Relaxed structures: Pbcn BiVO4(010) on Fd-3m Si(110)

3 cells of BiVO4(010) on 4 of Si(110), with [001] along [001]; the film is strained by +3.3% and +2.1% in the plane and −1.6% along its normal. The learned potential PET-MAD placed the film on the substrate, for up to three pairs of terminations. DFT then relaxed up to 6 Å on each side of the interface, with the rest of the substrate held and the rest of the film rigid, and the same atoms of each slab alone.

The interface (24 Bi, 8 H, 96 O, 96 Si and 24 V atoms), relaxed in r2SCAN+rVV10:
248
Lattice="0 5.431 0 -15.3612 0 0 0 0 60.48" pbc="T T F"
H -15.353 2.223 7.137
H -11.513 2.223 7.137
H -7.673 2.223 7.137
H -3.832 2.223 7.137
H -13.43 4.58 7.137
H -9.589 4.58 7.137
H -5.749 4.58 7.137
H -1.909 4.58 7.137
Si -13.434 0.02 8.352
Si -9.593 0.02 8.352
Si -5.753 0.02 8.352
Si -1.913 0.02 8.352
Si -15.353 1.355 8.353
Si -11.513 1.355 8.353
Si -7.672 1.355 8.353
Si -3.832 1.355 8.353
Si -15.355 2.723 10.253
Si -11.515 2.723 10.253
Si -7.675 2.723 10.253
Si -3.834 2.723 10.253
Si -13.434 4.077 10.251
Si -9.594 4.077 10.251
Si -5.754 4.077 10.251
Si -1.913 4.077 10.251
Si -13.439 0.004 12.166
Si -9.598 0.004 12.166
Si -5.758 0.004 12.166
Si -1.918 0.004 12.166
Si -15.357 1.359 12.165
Si -11.517 1.359 12.165
Si -7.677 1.359 12.165
Si -3.836 1.359 12.165
Si -11.521 2.716 14.08
Si -7.681 2.716 14.08
Si -3.84 2.716 14.08
Si 0 2.716 14.08
Si -13.441 4.073 14.08
Si -9.601 4.073 14.08
Si -5.76 4.073 14.08
Si -1.92 4.073 14.08
Si -13.441 0 16
Si -9.601 0 16
Si -5.76 0 16
Si -1.92 0 16
Si -11.521 1.358 16
Si -7.681 1.358 16
Si -3.84 1.358 16
Si 0 1.358 16
Si -11.521 2.716 17.92
Si -7.681 2.716 17.92
Si -3.84 2.716 17.92
Si 0 2.716 17.92
Si -13.441 4.073 17.92
Si -9.601 4.073 17.92
Si -5.76 4.073 17.92
Si -1.92 4.073 17.92
Si -13.441 0 19.84
Si -9.601 0 19.84
Si -5.76 0 19.84
Si -1.92 0 19.84
Si -11.521 1.358 19.84
Si -7.681 1.358 19.84
Si -3.84 1.358 19.84
Si 0 1.358 19.84
Si -11.521 2.716 21.76
Si -7.681 2.716 21.76
Si -3.84 2.716 21.76
Si 0 2.716 21.76
Si -13.441 4.073 21.76
Si -9.601 4.073 21.76
Si -5.76 4.073 21.76
Si -1.92 4.073 21.76
Si -13.441 0 23.68
Si -9.601 0 23.68
Si -5.76 0 23.68
Si -1.92 0 23.68
Si -11.521 1.358 23.68
Si -7.681 1.358 23.68
Si -3.84 1.358 23.68
Si 0 1.358 23.68
Si -15.352 2.765 25.55
Si -11.528 2.689 25.645
Si -7.683 2.712 25.617
Si -3.83 2.71 25.591
Si -13.427 4.092 25.625
Si -9.614 4.062 25.646
Si -5.741 4.055 25.579
Si -1.929 4.074 25.563
Si -1.888 0.038 27.426
Si -0.034 1.425 27.436
Si -7.649 1.252 27.476
Si -3.793 1.407 27.543
Si -5.689 5.427 27.47
Si -13.526 0.034 27.552
Si -11.536 1.312 27.59
Si -9.611 5.39 27.62
Si -7.605 2.658 29.308
Si -11.642 2.804 29.411
Si -3.727 2.894 29.41
Si -13.625 4.002 29.401
Si -5.769 4.108 29.383
Si -1.796 4.253 29.396
Si -0.149 2.558 29.468
Si -9.529 3.921 29.501
O -3.52 1.998 30.819
O -7.652 1.985 30.866
O -12.085 2.208 30.944
O -13.496 4.587 30.969
O -9.104 4.376 31.067
Bi -0.721 0.451 31.475
Bi -5.738 0.296 31.672
O -3.949 4.454 31.683
Bi -10.823 0.567 32.161
V -13.08 3.182 32.249
V -8.211 3.073 32.266
V -3.256 3.059 32.331
O -14.561 2.777 32.834
O -1.784 3.791 32.919
O -6.942 4.247 32.855
O -9.714 2.516 32.951
O -2.252 1.239 33.104
O -12.052 4.361 33.151
O -4.442 2.556 33.409
O -12.254 1.668 33.5
O -7.313 1.732 33.492
O -9.662 5.325 33.97
O -14.717 5.342 34.055
O -4.644 5.334 34.152
V -3.147 0.718 34.549
V -8.29 0.877 34.642
V -13.326 0.73 34.663
Bi -0.559 3.639 34.746
Bi -5.781 3.657 34.829
Bi -10.818 3.591 34.903
O -2.161 5.051 35.439
O -7.375 5.255 35.608
O -13.874 1.883 35.711
O -3.472 1.867 35.721
O -8.889 1.987 35.732
O -12.414 5.133 35.697
O -11.328 2.314 37.002
O -6.207 2.314 37.002
O -1.087 2.314 37.002
O -15.062 4.557 37.007
O -9.941 4.557 37.007
O -4.821 4.557 37.007
Bi -13.192 0.713 37.951
Bi -8.072 0.713 37.951
Bi -2.952 0.713 37.951
V -10.636 3.433 38.047
V -5.515 3.433 38.047
V -0.395 3.433 38.047
O -14.463 2.549 38.907
O -9.343 2.549 38.907
O -4.222 2.549 38.907
O -11.929 4.324 38.904
O -6.809 4.324 38.904
O -1.689 4.324 38.904
O -11.926 1.607 39.683
O -6.806 1.607 39.683
O -1.685 1.607 39.683
O -14.461 5.262 39.687
O -9.341 5.262 39.687
O -4.22 5.262 39.687
V -10.633 0.722 40.543
V -5.513 0.722 40.543
V -0.393 0.722 40.543
Bi -13.199 3.436 40.639
Bi -8.078 3.436 40.639
Bi -2.958 3.436 40.639
O -15.058 1.842 41.585
O -9.938 1.842 41.585
O -4.817 1.842 41.585
O -11.329 5.034 41.585
O -6.209 5.034 41.585
O -1.089 5.034 41.585
O -12.498 2.312 42.877
O -7.378 2.312 42.877
O -2.257 2.312 42.877
O -13.883 4.556 42.869
O -8.763 4.556 42.869
O -3.642 4.556 42.869
Bi -10.639 0.729 43.815
Bi -5.519 0.729 43.815
Bi -0.398 0.729 43.815
V -13.194 3.437 43.915
V -8.073 3.437 43.915
V -2.953 3.437 43.915
O -14.491 2.546 44.769
O -9.37 2.546 44.769
O -4.25 2.546 44.769
O -11.902 4.324 44.772
O -6.781 4.324 44.772
O -1.661 4.324 44.772
O -11.903 1.611 45.552
O -6.782 1.611 45.552
O -1.662 1.611 45.552
O -14.485 5.261 45.55
O -9.365 5.261 45.55
O -4.244 5.261 45.55
V -13.196 0.72 46.409
V -8.075 0.72 46.409
V -2.955 0.72 46.409
Bi -10.63 3.434 46.506
Bi -5.51 3.434 46.506
Bi -0.389 3.434 46.506
O -13.892 1.843 47.449
O -8.772 1.843 47.449
O -3.651 1.843 47.449
O -12.5 5.033 47.453
O -7.38 5.033 47.453
O -2.259 5.033 47.453
O -11.341 2.332 48.737
O -6.221 2.332 48.737
O -1.1 2.332 48.737
O -15.054 4.544 48.742
O -9.933 4.544 48.742
O -4.813 4.544 48.742
Bi -13.192 0.716 49.717
Bi -8.071 0.716 49.717
Bi -2.951 0.716 49.717
V -10.637 3.435 49.767
V -5.517 3.435 49.767
V -0.396 3.435 49.767
O -14.416 2.562 50.59
O -9.296 2.562 50.59
O -4.175 2.562 50.59
O -11.97 4.311 50.597
O -6.85 4.311 50.597
O -1.73 4.311 50.597
O -11.938 1.645 51.422
O -6.817 1.645 51.422
O -1.697 1.645 51.422
O -14.447 5.228 51.433
O -9.326 5.228 51.433
O -4.206 5.228 51.433
V -10.631 0.728 52.331
V -5.511 0.728 52.331
V -0.391 0.728 52.331
Bi -13.204 3.429 52.263
Bi -8.083 3.429 52.263
Bi -2.963 3.429 52.263
O -14.979 1.849 53.261
O -9.859 1.849 53.261
O -4.739 1.849 53.261
O -11.397 5.06 53.28
O -6.277 5.06 53.28
O -1.157 5.06 53.28

The strained slab of Pbcn BiVO4(010) alone (24 Bi, 96 O and 24 V atoms), relaxed in r2SCAN+rVV10:
144
Lattice="0 5.431 0 -15.3612 0 0 0 0 35.84" pbc="T T F"
O -12.515 2.388 6.854
O -7.391 2.391 6.855
O -2.273 2.391 6.854
O -14.034 4.62 6.967
O -8.911 4.621 6.967
O -3.79 4.622 6.967
Bi -10.551 0.668 7.918
Bi -5.43 0.67 7.918
Bi -0.31 0.668 7.918
V -13.197 3.473 7.852
V -8.076 3.474 7.852
V -2.956 3.474 7.851
O -11.828 4.357 8.71
O -6.708 4.359 8.712
O -1.586 4.358 8.711
O -14.442 2.528 8.795
O -9.322 2.529 8.793
O -4.203 2.53 8.793
O -11.822 1.611 9.585
O -6.702 1.612 9.585
O -1.582 1.612 9.584
O -14.509 5.309 9.597
O -9.388 5.308 9.597
O -4.268 5.309 9.597
V -13.17 0.776 10.417
V -8.05 0.775 10.417
V -2.929 0.776 10.417
Bi -10.608 3.426 10.47
Bi -5.488 3.428 10.471
Bi -0.367 3.427 10.471
O -12.476 5.089 11.435
O -7.355 5.089 11.436
O -2.235 5.09 11.436
O -13.875 1.879 11.454
O -8.755 1.878 11.453
O -3.634 1.879 11.454
O -11.309 2.342 12.73
O -6.189 2.342 12.73
O -1.068 2.342 12.73
O -15.043 4.585 12.734
O -9.923 4.585 12.734
O -4.802 4.585 12.734
Bi -13.174 0.741 13.678
Bi -8.053 0.741 13.678
Bi -2.933 0.741 13.678
V -10.617 3.462 13.774
V -5.497 3.462 13.774
V -0.376 3.462 13.774
O -14.444 2.577 14.634
O -9.324 2.577 14.634
O -4.204 2.577 14.634
O -11.911 4.352 14.631
O -6.79 4.352 14.631
O -1.67 4.352 14.631
O -11.907 1.635 15.41
O -6.787 1.635 15.41
O -1.666 1.635 15.41
O -14.442 5.29 15.414
O -9.322 5.29 15.414
O -4.201 5.29 15.414
V -10.615 0.75 16.27
V -5.494 0.75 16.27
V -0.374 0.75 16.27
Bi -13.18 3.464 16.366
Bi -8.06 3.464 16.366
Bi -2.939 3.464 16.366
O -15.039 1.87 17.312
O -9.919 1.87 17.312
O -4.799 1.87 17.312
O -11.311 5.062 17.312
O -6.19 5.062 17.312
O -1.07 5.062 17.312
O -12.479 2.34 18.604
O -7.359 2.34 18.604
O -2.239 2.34 18.604
O -13.864 4.584 18.596
O -8.744 4.584 18.596
O -3.624 4.584 18.596
Bi -10.62 0.757 19.542
Bi -5.5 0.757 19.542
Bi -0.379 0.757 19.542
V -13.175 3.465 19.642
V -8.055 3.465 19.642
V -2.934 3.465 19.642
O -14.472 2.574 20.496
O -9.352 2.574 20.496
O -4.231 2.574 20.496
O -11.883 4.352 20.499
O -6.762 4.352 20.499
O -1.642 4.352 20.499
O -11.884 1.639 21.279
O -6.764 1.639 21.279
O -1.643 1.639 21.279
O -14.466 5.29 21.277
O -9.346 5.29 21.277
O -4.226 5.29 21.277
V -13.177 0.748 22.136
V -8.057 0.748 22.136
V -2.936 0.748 22.136
Bi -10.611 3.463 22.233
Bi -5.491 3.463 22.233
Bi -0.37 3.463 22.233
O -13.873 1.871 23.176
O -8.753 1.871 23.176
O -3.633 1.871 23.176
O -12.481 5.061 23.181
O -7.361 5.061 23.181
O -2.24 5.061 23.181
O -11.322 2.36 24.464
O -6.202 2.36 24.464
O -1.082 2.36 24.464
O -15.035 4.572 24.469
O -9.915 4.572 24.469
O -4.794 4.572 24.469
Bi -13.173 0.744 25.444
Bi -8.053 0.744 25.444
Bi -2.932 0.744 25.444
V -10.618 3.463 25.494
V -5.498 3.463 25.494
V -0.378 3.463 25.494
O -14.397 2.59 26.318
O -9.277 2.59 26.318
O -4.157 2.59 26.318
O -11.952 4.339 26.324
O -6.831 4.339 26.324
O -1.711 4.339 26.324
O -11.919 1.673 27.149
O -6.799 1.673 27.149
O -1.678 1.673 27.149
O -14.428 5.256 27.16
O -9.308 5.256 27.16
O -4.187 5.256 27.16
Bi -13.185 3.457 27.99
Bi -8.065 3.457 27.99
Bi -2.944 3.457 27.99
V -10.613 0.756 28.058
V -5.492 0.756 28.058
V -0.372 0.756 28.058
O -14.961 1.877 28.988
O -9.84 1.877 28.988
O -4.72 1.877 28.988
O -11.379 5.088 29.007
O -6.258 5.088 29.007
O -1.138 5.088 29.007
